Relaxed surfaces of Ba6SnO2 (C2/m)

Miller indices refer to the conventional cell with roughly a = 15.2 Å, b = 5.8 Å, c = 11.4 Å, beta = 128.8°. A slab's termination, or an adsorbate's site, needn't be the most stable one. Unless it was free, the lattice is the bulk crystal's, which may come from another functional.

A (001) slab (6 Ba, 2 O and 1 Sn atoms), relaxed in RPBE with the first 5 atoms held:
9
Lattice="5.6369 0 0 -2.8185 7.5652 0 0 0 21.4676" pbc="T T F"
Ba 0 4.507 6.374
Ba 0 0.11 7.433
O 0 2.643 7.991
Ba 2.818 2.666 8.417
Sn 0 6.763 9.484
Ba 0 3.293 10.55
O 2.819 3.317 10.979
Ba 2.819 5.846 11.528
Ba 2.819 1.451 12.591
